Relaxed structures from a DFT study of Zn at the Σ9 (221)[1-10] symmetric tilt grain boundary in bcc Mo

They can include metastable forms and reference structures, such as a clean host or a free molecule. Learned potentials proposed many of the starting structures, and made any amorphous part.

A bicrystal and its third vector (Mo143Zn), relaxed in r2SCAN:
144
Lattice="6.6838 6.6838 -0.0055 -6.6838 6.6838 -0.0054 -0.0002 -0.021 25.6774" pbc="T T T"
Mo -2.228 5.869 0.531
Mo 2.228 5.865 0.525
Mo -2.228 11.038 0.545
Mo 2.227 11.044 0.547
Mo -0.001 12.553 0.525
Mo -0.001 4.354 0.556
Mo -2.229 2.845 0.967
Mo 2.228 2.841 0.956
Mo 0 9.528 0.962
Mo 0.001 1.433 1.786
Mo -2.23 8.117 1.775
Mo 2.227 8.116 1.777
Mo -4.456 6.605 2.287
Mo -0.001 6.605 2.284
Mo 4.456 6.605 2.279
Mo -2.23 5.033 2.838
Mo 2.227 5.032 2.833
Mo 0.001 11.717 2.832
Mo -2.227 10.271 3.244
Mo -0.002 3.587 3.255
Mo 2.227 10.269 3.251
Mo -4.456 8.79 3.8
Mo -0.002 8.789 3.802
Mo 4.457 8.789 3.802
Mo -0.001 0.637 4.374
Mo -2.228 7.321 4.363
Mo 2.227 7.323 4.366
Mo -4.456 5.818 4.88
Mo -0.001 5.817 4.879
Mo 4.456 5.817 4.874
Mo -2.23 4.33 5.395
Mo 2.227 4.33 5.388
Mo 0.001 11.014 5.39
Mo -0.003 2.844 5.922
Mo -2.226 9.527 5.911
Mo 2.227 9.526 5.917
Mo -4.456 8.049 6.432
Mo 0 8.044 6.44
Mo 4.455 8.044 6.44
Mo -2.228 6.553 6.974
Mo 2.227 6.553 6.973
Mo -0.001 13.237 6.969
Mo -4.456 5.076 7.508
Mo 0 5.073 7.5
Mo 4.455 5.073 7.494
Mo -2.233 3.579 8.024
Mo 2.227 3.582 8.016
Mo 0.004 10.262 8.018
Mo -0.004 2.105 8.537
Mo -2.225 8.789 8.526
Mo 2.227 8.792 8.528
Mo -4.456 7.285 9.063
Mo -0.005 7.287 9.071
Mo 4.459 7.287 9.071
Mo -2.218 5.813 9.597
Mo 2.227 5.823 9.58
Mo -0.011 12.497 9.592
Mo -2.225 11.021 10.146
Mo -0.004 4.337 10.157
Mo 2.228 11.023 10.167
Mo 2.227 2.851 10.63
Mo -2.24 2.843 10.662
Mo 0.012 9.527 10.657
Mo 0.004 1.43 11.046
Mo -2.233 8.114 11.035
Mo 2.227 8.086 10.998
Mo -4.456 6.499 11.74
Mo 0.051 6.495 11.786
Mo 4.404 6.495 11.78
Mo -2.206 5.033 12.069
Mo 2.228 5.015 12.074
Mo -0.023 11.717 12.064
Zn 2.227 7.418 13.345
Mo -0.009 0.769 13.37
Mo -2.203 2.296 13.403
Mo 2.227 2.291 13.388
Mo -2.22 7.453 13.359
Mo -0.027 8.979 13.397
Mo -0.023 3.798 13.79
Mo 2.227 10.409 13.782
Mo -2.206 10.482 13.779
Mo -2.242 5.208 14.637
Mo 2.227 5.189 14.622
Mo 0.012 11.892 14.632
Mo -4.457 6.716 15.101
Mo 0.052 6.727 15.073
Mo 4.402 6.727 15.073
Mo 0.004 1.603 15.678
Mo -2.234 8.287 15.667
Mo 2.227 8.288 15.66
Mo -2.236 3.039 16.086
Mo 2.227 3.044 16.089
Mo 0.007 9.723 16.081
Mo -4.457 4.53 16.639
Mo -0.01 4.532 16.634
Mo 4.465 4.532 16.629
Mo -2.216 5.999 17.195
Mo 2.227 6.003 17.203
Mo -0.013 12.683 17.189
Mo -4.457 7.492 17.703
Mo 0.003 7.498 17.697
Mo 4.452 7.498 17.697
Mo 0.001 2.305 18.222
Mo -2.23 8.989 18.211
Mo 2.227 8.99 18.224
Mo -2.231 3.79 18.75
Mo 2.227 3.793 18.739
Mo 0.002 10.474 18.744
Mo -4.457 5.273 19.265
Mo -0.001 5.272 19.272
Mo 4.455 5.272 19.267
Mo -0.004 0.08 19.81
Mo -2.226 6.764 19.799
Mo 2.227 6.764 19.799
Mo -4.457 8.244 20.322
Mo -0.002 8.245 20.321
Mo 4.456 8.245 20.321
Mo 0 3.057 20.845
Mo -2.229 9.741 20.835
Mo 2.227 9.738 20.844
Mo -2.23 4.531 21.36
Mo 2.227 4.531 21.356
Mo 0.001 11.214 21.355
Mo -4.457 6.03 21.91
Mo 0.001 6.028 21.913
Mo 4.454 6.028 21.907
Mo -0.002 0.819 22.422
Mo -2.227 7.503 22.411
Mo 2.227 7.504 22.414
Mo -2.227 2.3 22.989
Mo 2.227 2.301 22.984
Mo -0.003 8.984 22.983
Mo -0.002 3.783 23.47
Mo -2.228 10.467 23.459
Mo 2.227 10.466 23.46
Mo -2.23 5.209 23.878
Mo 2.227 5.207 23.875
Mo 0 11.893 23.873
Mo -4.457 6.827 24.583
Mo 0.001 6.832 24.594
Mo 4.453 6.833 24.594
Mo -0.001 1.617 24.898
Mo -2.229 8.301 24.887
Mo 2.227 8.303 24.888

A bicrystal and its third vector (Mo47Zn), relaxed in r2SCAN:
48
Lattice="4.4559 0 -0.0003 2.2279 6.6838 -0.0106 -0.0017 -0.04 25.6083" pbc="T T T"
Mo 4.456 4.364 0.543
Mo 2.228 5.87 0.529
Mo 2.227 2.844 0.952
Mo 4.455 1.444 1.777
Mo 4.455 6.607 2.277
Mo 2.227 5.04 2.834
Mo 4.455 3.591 3.249
Mo 2.227 2.112 3.797
Mo 4.456 0.646 4.368
Mo 4.455 5.826 4.872
Mo 2.227 4.338 5.387
Mo 4.455 2.852 5.914
Mo 2.228 1.373 6.441
Mo 2.228 6.56 6.966
Mo 4.455 5.088 7.499
Mo 2.227 3.592 8.022
Mo 4.455 2.125 8.529
Mo 2.227 0.605 9.065
Mo 2.227 5.835 9.593
Mo 4.455 4.347 10.161
Mo 2.227 2.845 10.654
Mo 4.455 1.428 10.985
Mo 4.455 6.52 11.815
Mo 2.227 5.038 12.049
Zn 4.454 0.708 13.328
Mo 2.226 2.287 13.359
Mo 4.454 3.7 13.704
Mo 2.225 5.153 14.583
Mo 2.225 0.022 14.963
Mo 4.453 1.562 15.624
Mo 2.225 2.998 16.026
Mo 4.453 4.488 16.557
Mo 2.225 5.97 17.116
Mo 2.225 0.759 17.625
Mo 4.453 2.272 18.16
Mo 2.225 3.746 18.671
Mo 4.453 5.235 19.191
Mo 4.453 0.032 19.732
Mo 2.225 1.519 20.252
Mo 4.453 3.01 20.777
Mo 2.225 4.489 21.284
Mo 4.453 5.983 21.839
Mo 4.453 0.777 22.343
Mo 2.225 2.255 22.922
Mo 4.453 3.737 23.394
Mo 2.225 5.165 23.811
Mo 2.225 0.099 24.515
Mo 4.453 1.571 24.826
